Relaxed structures from a DFT study of Bi on Al's site at the 1/2⟨110⟩ edge dislocation in Al (Fm-3m)

They can include metastable forms and reference structures, such as a clean host or a free molecule. Learned potentials proposed many of the starting structures, and made any amorphous part.

The defect in the dipole's cell (Al743Bi), relaxed in PBEsol with the first 502 atoms held:
744
Lattice="44.2214 0 0 0.0733 27.8419 2.4589 0 0 9.8355" pbc="T T T"
Al 5.705 1.381 0.748
Al 17.616 1.38 0.744
Al 8.663 1.494 0.717
Al 11.652 1.538 0.703
Al 14.649 1.497 0.713
Al 35.269 0.74 0.849
Al 29.39 0.795 0.841
Al 38.201 0.826 0.834
Al 26.454 0.918 0.82
Al 41.128 0.952 0.814
Al 23.516 1.069 0.798
Al 44.054 1.094 0.795
Al 2.763 1.239 0.775
Al 20.571 1.227 0.774
Al 29.549 7.71 0.784
Al 26.724 7.805 0.781
Al 23.913 7.932 0.781
Al 43.688 7.966 0.775
Al 2.254 8.104 0.787
Al 21.132 8.079 0.795
Al 18.395 8.247 0.841
Al 4.997 8.258 0.827
Al 32.329 0.727 0.852
Al 7.69 8.405 0.917
Al 15.707 8.394 0.939
Al 10.361 8.413 1.019
Al 13.035 8.398 1.031
Al 7.086 3.719 1.524
Al 16.238 3.718 1.517
Al 10.112 3.793 1.476
Al 13.195 3.79 1.47
Al 33.798 3.027 1.644
Al 27.994 3.139 1.628
Al 30.898 3.052 1.641
Al 36.697 3.073 1.636
Al 39.597 3.172 1.621
Al 25.085 3.265 1.61
Al 42.499 3.298 1.605
Al 1.188 3.435 1.587
Al 22.164 3.411 1.589
Al 4.118 3.578 1.564
Al 19.221 3.568 1.561
Al 25.406 10.202 1.598
Al 22.637 10.352 1.61
Al 3.505 10.539 1.625
Al 19.889 10.521 1.634
Al 22.864 17.443 1.628
Al 20.097 17.596 1.641
Al 6.101 17.719 1.649
Al 17.312 17.719 1.646
Al 8.904 17.8 1.65
Al 11.71 17.828 1.65
Al 14.514 17.8 1.649
Al 6.241 10.697 1.658
Al 17.155 10.689 1.668
Al 8.977 10.79 1.696
Al 11.7 10.8 1.716
Al 14.421 10.78 1.704
Al 11.655 6.036 2.095
Al 8.524 6.027 2.199
Al 14.783 6.018 2.173
Al 5.454 5.922 2.335
Al 17.883 5.912 2.322
Al 32.364 5.342 2.441
Al 29.497 5.393 2.436
Al 35.23 5.352 2.439
Al 38.097 5.42 2.431
Al 26.625 5.492 2.425
Al 40.967 5.527 2.42
Al 23.745 5.62 2.411
Al 43.842 5.652 2.407
Al 2.512 5.784 2.388
Al 20.845 5.761 2.386
Al 24.095 12.63 2.425
Al 21.346 12.799 2.448
Al 24.37 19.717 2.442
Al 1.468 26.739 2.443
Al 22.008 26.727 2.445
Al 4.394 26.88 2.424
Al 19.069 26.879 2.423
Al 7.321 27.003 2.404
Al 16.133 27.007 2.401
Al 4.802 12.976 2.467
Al 18.598 12.964 2.473
Al 7.563 13.094 2.491
Al 10.326 13.146 2.512
Al 13.083 13.143 2.515
Al 15.841 13.085 2.497
Al 21.592 19.866 2.459
Al 4.633 19.992 2.464
Al 18.784 19.995 2.46
Al 7.463 20.091 2.46
Al 10.297 20.148 2.455
Al 13.13 20.15 2.454
Al 15.961 20.096 2.456
Al 27.911 26.417 2.5
Al 24.955 26.569 2.469
Al 42.76 26.595 2.463
Al 22.045 1.147 3.245
Al 1.297 1.166 3.244
Al 4.233 1.311 3.221
Al 19.095 1.305 3.219
Al 7.181 1.444 3.191
Al 16.135 1.446 3.186
Al 10.153 1.526 3.166
Al 13.155 1.528 3.164
Al 28.135 7.753 3.241
Al 25.316 7.866 3.239
Al 0.865 8.034 3.237
Al 22.517 8.003 3.244
Al 33.799 0.723 3.311
Al 30.859 0.752 3.307
Al 36.736 0.776 3.302
Al 27.922 0.852 3.29
Al 39.665 0.886 3.283
Al 24.986 0.992 3.268
Al 42.591 1.023 3.263
Al 3.632 8.179 3.261
Al 19.757 8.16 3.271
Al 6.349 8.34 3.325
Al 17.047 8.333 3.343
Al 22.78 15.08 3.26
Al 20.027 15.244 3.281
Al 6.145 15.385 3.292
Al 17.263 15.379 3.293
Al 8.927 15.467 3.3
Al 11.709 15.494 3.305
Al 14.488 15.464 3.302
Al 26.151 21.96 3.344
Al 23.22 22.108 3.301
Al 3.112 22.243 3.283
Al 20.329 22.245 3.282
Al 5.983 22.359 3.272
Al 8.851 22.444 3.263
Al 14.583 22.448 3.261
Al 17.453 22.364 3.269
Al 11.717 22.477 3.258
Al 9.027 8.428 3.433
Al 11.697 8.394 3.499
Al 14.37 8.41 3.452
Al 11.652 3.796 3.923
Al 2.65 3.506 4.036
Al 20.697 3.488 4.035
Al 17.735 3.647 4
Al 5.596 3.651 4.005
Al 8.59 3.769 3.958
Al 14.726 3.768 3.95
Al 32.348 3.03 4.102
Al 35.247 3.042 4.1
Al 29.447 3.089 4.094
Al 38.147 3.118 4.088
Al 26.541 3.199 4.078
Al 41.047 3.233 4.072
Al 23.627 3.337 4.059
Al 43.952 3.366 4.055
Al 26.798 10.138 4.054
Al 24.019 10.274 4.062
Al 21.261 10.434 4.079
Al 2.13 10.458 4.072
Al 4.874 10.62 4.099
Al 18.521 10.609 4.109
Al 15.787 10.747 4.146
Al 7.609 10.757 4.136
Al 24.239 17.359 4.075
Al 21.483 17.522 4.095
Al 4.702 17.663 4.107
Al 18.706 17.662 4.103
Al 7.502 17.765 4.108
Al 10.307 17.821 4.109
Al 13.113 17.821 4.108
Al 15.914 17.766 4.107
Al 24.828 24.307 4.126
Al 1.567 24.467 4.101
Al 21.895 24.46 4.102
Al 4.472 24.598 4.084
Al 18.979 24.6 4.082
Al 7.372 24.71 4.068
Al 16.072 24.715 4.065
Al 10.271 24.779 4.057
Al 13.17 24.782 4.056
Al 10.341 10.801 4.169
Al 13.059 10.794 4.173
Al 10.096 6.039 4.586
Al 13.213 6.032 4.57
Al 6.968 5.985 4.738
Al 16.353 5.978 4.715
Al 19.376 5.836 4.822
Al 3.973 5.853 4.828
Al 11.724 27.094 4.846
Al 33.797 5.339 4.899
Al 28.062 5.438 4.89
Al 30.931 5.361 4.898
Al 36.663 5.38 4.894
Al 39.532 5.47 4.885
Al 25.187 5.554 4.878
Al 42.403 5.588 4.873
Al 1.063 5.718 4.858
Al 22.299 5.689 4.859
Al 25.473 12.552 4.875
Al 22.72 12.714 4.894
Al 3.424 12.899 4.914
Al 19.973 12.884 4.919
Al 6.181 13.042 4.938
Al 17.221 13.032 4.944
Al 22.986 19.793 4.912
Al 20.191 19.933 4.919
Al 6.047 20.046 4.921
Al 17.374 20.05 4.917
Al 8.88 20.126 4.916
Al 14.546 20.129 4.914
Al 11.713 20.156 4.913
Al 26.432 26.49 4.943
Al 23.481 26.648 4.915
Al 44.226 26.667 4.911
Al 2.931 26.811 4.892
Al 20.538 26.804 4.893
Al 5.857 26.946 4.872
Al 17.601 26.947 4.871
Al 8.787 27.05 4.854
Al 14.664 27.054 4.852
Al 8.945 13.128 4.961
Al 14.462 13.121 4.967
Al 11.705 13.151 4.976
Al 29.393 26.355 4.975
Al 8.663 1.494 5.635
Al 11.652 1.538 5.621
Al 14.649 1.497 5.631
Al 26.454 0.919 5.738
Al 41.128 0.952 5.732
Al 23.516 1.069 5.716
Al 44.054 1.094 5.713
Al 2.763 1.239 5.692
Al 20.571 1.227 5.692
Al 5.705 1.381 5.666
Al 17.616 1.38 5.662
Al 29.549 7.71 5.702
Al 26.724 7.805 5.698
Al 23.913 7.932 5.698
Al 43.688 7.966 5.693
Al 2.254 8.104 5.704
Al 21.132 8.079 5.712
Al 4.997 8.258 5.745
Al 24.154 14.994 5.707
Al 21.405 15.164 5.73
Al 4.758 15.325 5.746
Al 18.647 15.317 5.747
Al 21.772 22.178 5.749
Al 4.548 22.304 5.736
Al 18.89 22.308 5.734
Al 7.418 22.407 5.726
Al 16.018 22.412 5.723
Al 10.284 22.468 5.719
Al 13.15 22.47 5.718
Al 32.329 0.727 5.77
Al 35.269 0.74 5.767
Al 29.39 0.795 5.759
Al 38.201 0.826 5.752
Al 18.395 8.247 5.759
Al 7.69 8.405 5.835
Al 7.536 15.433 5.756
Al 15.876 15.428 5.757
Al 10.318 15.488 5.762
Al 13.099 15.486 5.763
Al 24.678 22.036 5.776
Al 10.361 8.413 5.937
Al 13.035 8.397 5.948
Al 15.707 8.394 5.856
Al 7.086 3.719 6.442
Al 16.238 3.718 6.435
Al 10.112 3.792 6.393
Al 13.195 3.789 6.388
Al 27.994 3.139 6.546
Al 39.597 3.172 6.539
Al 25.085 3.265 6.528
Al 42.499 3.298 6.522
Al 1.188 3.435 6.505
Al 22.164 3.411 6.507
Al 4.118 3.578 6.481
Al 19.221 3.568 6.479
Al 25.406 10.202 6.516
Al 22.637 10.352 6.528
Al 3.505 10.539 6.543
Al 22.864 17.443 6.545
Al 20.435 24.532 6.55
Al 5.922 24.658 6.534
Al 17.525 24.662 6.532
Al 8.822 24.752 6.52
Al 11.72 24.79 6.514
Al 14.621 24.756 6.518
Al 33.798 3.027 6.561
Al 30.898 3.052 6.558
Al 36.697 3.073 6.554
Al 19.889 10.521 6.552
Al 6.241 10.697 6.576
Al 17.155 10.689 6.586
Al 8.977 10.79 6.614
Al 11.7 10.8 6.634
Al 14.421 10.78 6.622
Al 20.097 17.596 6.559
Al 6.101 17.719 6.567
Al 17.312 17.719 6.564
Al 8.904 17.8 6.567
Al 11.71 17.828 6.567
Al 14.514 17.8 6.566
Al 26.307 24.227 6.601
Al 23.359 24.385 6.572
Al 3.02 24.534 6.551
Al 11.655 6.036 7.013
Al 8.525 6.027 7.116
Al 14.782 6.018 7.09
Al 17.883 5.912 7.24
Al 38.097 5.42 7.349
Al 26.625 5.492 7.343
Al 40.967 5.527 7.338
Al 23.745 5.62 7.328
Al 43.842 5.652 7.325
Al 2.512 5.784 7.306
Al 20.845 5.761 7.304
Al 5.454 5.922 7.253
Al 24.095 12.63 7.343
Al 4.394 26.88 7.342
Al 19.069 26.879 7.341
Al 7.321 27.003 7.321
Al 16.133 27.007 7.319
Al 10.255 27.081 7.307
Al 13.195 27.084 7.307
Al 32.364 5.342 7.358
Al 29.497 5.393 7.354
Al 35.23 5.352 7.356
Al 21.346 12.799 7.365
Al 4.802 12.976 7.385
Al 18.598 12.964 7.391
Al 7.563 13.094 7.408
Al 10.326 13.146 7.43
Al 13.083 13.143 7.433
Al 15.841 13.085 7.415
Al 24.37 19.717 7.36
Al 21.592 19.866 7.376
Al 4.633 19.992 7.382
Al 18.784 19.995 7.377
Al 7.463 20.091 7.377
Al 10.297 20.148 7.373
Al 13.13 20.15 7.372
Al 15.961 20.096 7.374
Al 27.911 26.417 7.418
Al 24.955 26.569 7.387
Al 42.76 26.595 7.38
Al 1.468 26.739 7.361
Al 22.008 26.727 7.363
Al 4.233 1.311 8.139
Al 19.095 1.305 8.136
Al 7.181 1.444 8.108
Al 16.135 1.446 8.104
Al 10.153 1.526 8.083
Al 13.154 1.528 8.081
Al 33.799 0.723 8.229
Al 30.859 0.752 8.224
Al 36.736 0.776 8.219
Al 27.922 0.852 8.207
Al 39.665 0.886 8.2
Al 24.986 0.992 8.185
Al 42.591 1.023 8.18
Al 22.045 1.147 8.163
Al 1.297 1.166 8.161
Al 28.135 7.753 8.158
Al 25.316 7.866 8.156
Al 0.865 8.034 8.155
Al 22.518 8.003 8.161
Al 3.632 8.179 8.178
Al 19.757 8.159 8.188
Al 6.349 8.34 8.242
Al 22.78 15.08 8.178
Al 20.027 15.244 8.198
Al 6.145 15.385 8.21
Al 17.263 15.379 8.211
Al 8.927 15.467 8.218
Al 11.709 15.494 8.223
Al 14.488 15.464 8.22
Al 23.22 22.108 8.219
Al 3.112 22.243 8.201
Al 20.329 22.245 8.2
Al 5.983 22.359 8.19
Al 8.851 22.444 8.18
Al 14.583 22.448 8.178
Al 17.453 22.364 8.187
Al 11.717 22.477 8.176
Al 17.047 8.334 8.26
Al 26.151 21.96 8.262
Al 9.026 8.428 8.35
Al 11.697 8.394 8.416
Al 14.37 8.41 8.369
Al 11.652 3.796 8.841
Al 17.735 3.647 8.917
Al 5.597 3.651 8.922
Al 8.59 3.769 8.875
Al 14.726 3.768 8.867
Al 32.348 3.03 9.02
Al 35.247 3.042 9.017
Al 29.447 3.089 9.011
Al 38.147 3.118 9.005
Al 26.541 3.199 8.996
Al 41.047 3.233 8.989
Al 23.627 3.337 8.976
Al 43.952 3.366 8.972
Al 2.649 3.506 8.953
Al 20.697 3.488 8.953
Al 26.798 10.138 8.971
Al 24.019 10.274 8.979
Al 21.261 10.434 8.996
Al 2.13 10.458 8.99
Al 4.874 10.62 9.017
Al 18.522 10.609 9.026
Al 24.239 17.359 8.993
Al 21.483 17.522 9.012
Al 4.702 17.663 9.024
Al 18.706 17.662 9.021
Al 7.502 17.765 9.025
Al 10.307 17.821 9.026
Al 13.113 17.821 9.025
Al 15.914 17.766 9.024
Al 24.828 24.307 9.044
Al 1.567 24.467 9.018
Al 21.895 24.46 9.019
Al 4.472 24.598 9.001
Al 18.979 24.6 8.999
Al 7.372 24.71 8.985
Al 16.072 24.715 8.983
Al 10.271 24.779 8.975
Al 13.17 24.782 8.974
Al 15.787 10.747 9.063
Al 7.609 10.757 9.053
Al 10.341 10.801 9.086
Al 13.059 10.794 9.09
Al 10.095 6.039 9.503
Al 13.213 6.032 9.488
Al 16.352 5.978 9.631
Al 19.376 5.836 9.739
Al 3.973 5.853 9.745
Al 6.968 5.985 9.654
Al 33.797 5.339 9.816
Al 28.062 5.438 9.807
Al 30.931 5.361 9.815
Al 36.663 5.38 9.811
Al 39.532 5.47 9.802
Al 25.187 5.554 9.795
Al 42.403 5.588 9.79
Al 1.063 5.718 9.775
Al 22.299 5.689 9.777
Al 25.473 12.552 9.792
Al 22.72 12.714 9.812
Al 3.424 12.899 9.832
Al 19.973 12.884 9.837
Al 22.986 19.793 9.829
Al 20.191 19.933 9.836
Al 6.047 20.046 9.838
Al 17.374 20.05 9.834
Al 8.88 20.126 9.833
Al 14.546 20.129 9.831
Al 11.713 20.156 9.83
Al 23.481 26.648 9.833
Al 44.226 26.667 9.828
Al 2.931 26.811 9.81
Al 20.538 26.804 9.81
Al 5.857 26.946 9.79
Al 17.601 26.948 9.788
Al 8.787 27.05 9.771
Al 11.724 27.094 9.764
Al 14.664 27.054 9.77
Al 6.181 13.042 9.855
Al 17.221 13.032 9.861
Al 8.945 13.128 9.878
Al 14.462 13.122 9.884
Al 11.705 13.151 9.893
Al 29.393 26.355 9.893
Al 26.432 26.49 9.86
Al 24.154 14.994 10.624
Al 21.405 15.164 10.648
Al 7.418 22.407 10.643
Al 16.018 22.412 10.64
Al 10.284 22.468 10.636
Al 13.15 22.47 10.635
Al 4.758 15.325 10.664
Al 18.647 15.317 10.664
Al 7.536 15.433 10.673
Al 15.876 15.428 10.674
Al 10.318 15.488 10.68
Al 13.099 15.486 10.681
Al 24.677 22.036 10.693
Al 21.772 22.178 10.667
Al 4.548 22.304 10.654
Al 18.89 22.308 10.651
Al 17.525 24.662 11.449
Al 8.822 24.751 11.437
Al 11.72 24.79 11.431
Al 14.621 24.756 11.435
Al 26.307 24.227 11.519
Al 23.359 24.385 11.489
Al 3.02 24.534 11.468
Al 20.435 24.532 11.468
Al 5.922 24.658 11.452
Al 10.255 27.081 12.225
Al 13.195 27.084 12.224
Al 32.377 7.655 0.787
Al 35.21 7.661 0.786
Al 38.049 7.724 0.781
Al 40.88 7.829 0.776
Al 31.024 17.027 1.53
Al 33.678 17.023 1.515
Al 30.989 10.005 1.593
Al 33.789 9.968 1.595
Al 36.602 9.995 1.596
Al 28.192 10.082 1.593
Al 39.413 10.085 1.595
Al 42.201 10.227 1.595
Al 0.753 10.377 1.604
Al 28.323 17.112 1.565
Bi 36.534 17.062 1.559
Al 39.407 17.139 1.601
Al 25.602 17.273 1.602
Al 42.071 17.29 1.619
Al 0.565 17.453 1.637
Al 3.319 17.599 1.646
Al 32.452 19.424 2.19
Al 35.126 19.631 2.175
Al 29.78 19.417 2.284
Al 37.867 19.614 2.312
Al 32.402 12.322 2.397
Al 35.18 12.284 2.406
Al 37.975 12.338 2.412
Al 29.623 12.374 2.4
Al 26.853 12.481 2.409
Al 40.748 12.498 2.413
Al 43.516 12.649 2.425
Al 2.05 12.815 2.444
Al 27.098 19.547 2.388
Al 40.554 19.568 2.411
Al 43.279 19.732 2.455
Al 1.831 19.87 2.465
Al 30.866 26.32 2.531
Al 33.858 26.297 2.537
Al 36.863 26.344 2.518
Al 39.825 26.457 2.49
Al 30.962 7.677 3.245
Al 33.793 7.652 3.247
Al 36.63 7.687 3.244
Al 39.466 7.773 3.238
Al 42.287 7.895 3.233
Al 31.038 14.685 3.186
Al 33.806 14.666 3.176
Al 28.277 14.767 3.209
Al 39.315 14.782 3.216
Al 25.526 14.91 3.234
Al 42.085 14.926 3.242
Al 36.56 14.567 3.271
Al 0.62 15.092 3.266
Al 3.377 15.253 3.281
Al 41.546 21.985 3.333
Al 0.236 22.119 3.3
Al 29.187 21.827 3.458
Al 38.562 21.931 3.452
Al 32.303 21.791 3.58
Al 35.406 21.871 3.606
Al 32.42 17.023 3.979
Al 29.699 17.058 4.007
Al 26.971 17.186 4.043
Al 29.59 10.038 4.051
Al 32.39 9.985 4.051
Al 35.195 9.979 4.058
Al 38.008 10.038 4.058
Al 40.807 10.159 4.052
Al 43.59 10.3 4.056
Al 35.12 16.984 4.113
Al 37.961 17.06 4.135
Al 40.676 17.215 4.068
Al 43.403 17.374 4.092
Al 1.931 17.528 4.102
Al 42.872 24.328 4.121
Al 30.797 24.046 4.213
Al 33.836 24.053 4.238
Al 36.936 24.097 4.206
Al 27.791 24.151 4.163
Al 39.944 24.206 4.163
Al 33.805 19.427 4.624
Al 31.124 19.406 4.687
Al 36.481 19.399 4.667
Al 28.446 19.465 4.8
Al 39.175 19.516 4.805
Al 31.012 12.34 4.854
Al 33.793 12.314 4.855
Al 36.578 12.31 4.886
Al 28.238 12.421 4.862
Al 39.36 12.432 4.868
Al 42.134 12.569 4.874
Al 0.672 12.732 4.892
Al 25.742 19.635 4.88
Al 41.893 19.657 4.899
Al 0.434 19.802 4.922
Al 3.229 19.934 4.925
Al 41.297 26.528 4.939
Al 32.357 26.299 4.998
Al 35.364 26.308 4.986
Al 38.348 26.395 4.969
Al 32.416 14.664 5.636
Al 32.378 7.659 5.705
Al 35.211 7.663 5.705
Al 38.048 7.725 5.7
Al 40.878 7.834 5.693
Al 35.174 14.644 5.683
Al 29.656 14.716 5.655
Al 37.947 14.709 5.699
Al 26.9 14.833 5.68
Al 40.71 14.842 5.685
Al 43.465 15.008 5.712
Al 1.997 15.175 5.732
Al 27.646 21.885 5.846
Al 40.067 21.917 5.839
Al 43.007 22.052 5.773
Al 1.676 22.183 5.751
Al 36.992 21.809 5.945
Al 30.75 21.792 5.992
Al 33.838 21.795 6.041
Al 31.061 17.028 6.445
Al 33.764 17.014 6.449
Al 30.989 10.006 6.508
Al 33.792 9.978 6.51
Al 36.601 10 6.519
Al 28.192 10.082 6.511
Al 39.409 10.098 6.51
Al 42.202 10.227 6.51
Al 0.753 10.376 6.521
Al 36.53 17.028 6.465
Al 28.335 17.111 6.482
Al 39.315 17.126 6.499
Al 25.606 17.273 6.519
Al 42.032 17.29 6.537
Al 0.551 17.453 6.555
Al 3.315 17.599 6.564
Al 29.288 24.083 6.646
Al 38.433 24.112 6.639
Al 41.404 24.255 6.601
Al 0.11 24.399 6.569
Al 32.32 24.038 6.691
Al 35.399 24.047 6.665
Al 32.462 19.419 7.111
Al 35.145 19.439 7.087
Al 29.786 19.414 7.201
Al 37.832 19.421 7.178
Al 32.4 12.318 7.31
Al 35.183 12.313 7.328
Al 29.622 12.373 7.316
Al 37.971 12.376 7.333
Al 26.853 12.48 7.326
Al 40.753 12.491 7.326
Al 43.518 12.647 7.34
Al 27.1 19.547 7.305
Al 40.522 19.571 7.327
Al 2.051 12.815 7.361
Al 43.265 19.73 7.371
Al 1.826 19.869 7.383
Al 30.87 26.316 7.448
Al 33.868 26.29 7.449
Al 36.859 26.337 7.433
Al 39.818 26.449 7.411
Al 42.289 7.893 8.15
Al 31.032 14.681 8.103
Al 33.785 14.653 8.104
Al 36.558 14.692 8.142
Al 28.275 14.767 8.125
Al 39.339 14.767 8.142
Al 30.961 7.675 8.161
Al 33.793 7.651 8.163
Al 36.63 7.685 8.16
Al 39.466 7.772 8.153
Al 25.526 14.91 8.152
Al 42.092 14.919 8.159
Al 0.622 15.092 8.181
Al 3.377 15.253 8.199
Al 0.231 22.117 8.219
Al 41.541 21.977 8.256
Al 29.186 21.825 8.374
Al 35.374 21.841 8.446
Al 38.518 21.829 8.352
Al 32.305 21.788 8.493
Al 35.118 17.051 8.805
Al 37.945 17.081 8.832
Al 32.413 17.012 8.896
Al 29.696 17.057 8.917
Al 29.588 10.036 8.968
Al 32.385 9.974 8.965
Al 35.194 9.973 8.968
Al 38.01 10.033 8.967
Al 40.814 10.145 8.965
Al 43.592 10.299 8.974
Al 26.97 17.186 8.96
Al 40.669 17.193 8.978
Al 43.399 17.372 9.002
Al 1.93 17.528 9.018
Al 42.87 24.326 9.041
Al 30.796 24.046 9.128
Al 33.849 24.057 9.147
Al 36.924 24.081 9.108
Al 27.791 24.15 9.081
Al 39.918 24.172 9.07
Al 36.492 19.559 9.54
Al 31.127 19.404 9.605
Al 33.813 19.429 9.562
Al 28.447 19.464 9.715
Al 39.17 19.454 9.742
Al 31.006 12.336 9.772
Al 33.776 12.277 9.767
Al 36.578 12.297 9.775
Al 28.235 12.42 9.78
Al 39.38 12.391 9.777
Al 42.141 12.564 9.793
Al 0.676 12.73 9.809
Al 25.742 19.635 9.797
Al 41.888 19.649 9.812
Al 0.433 19.801 9.837
Al 3.229 19.934 9.842
Al 32.361 26.298 9.912
Al 35.367 26.308 9.903
Al 38.345 26.392 9.878
Al 41.29 26.519 9.851
Al 35.134 14.549 10.546
Al 37.98 14.601 10.568
Al 29.648 14.713 10.572
Al 32.398 14.656 10.556
Al 26.897 14.832 10.598
Al 40.721 14.837 10.606
Al 43.471 15.004 10.63
Al 1.999 15.174 10.65
Al 40.041 21.895 10.747
Al 43.001 22.047 10.69
Al 1.674 22.182 10.667
Al 27.648 21.884 10.764
Al 30.752 21.794 10.908
Al 33.815 21.841 10.943
Al 36.937 21.889 10.886
Al 38.444 24.138 11.546
Al 41.399 24.251 11.508
Al 0.11 24.398 11.487
Al 32.308 24.05 11.61
Al 29.287 24.084 11.563
Al 35.38 24.074 11.606
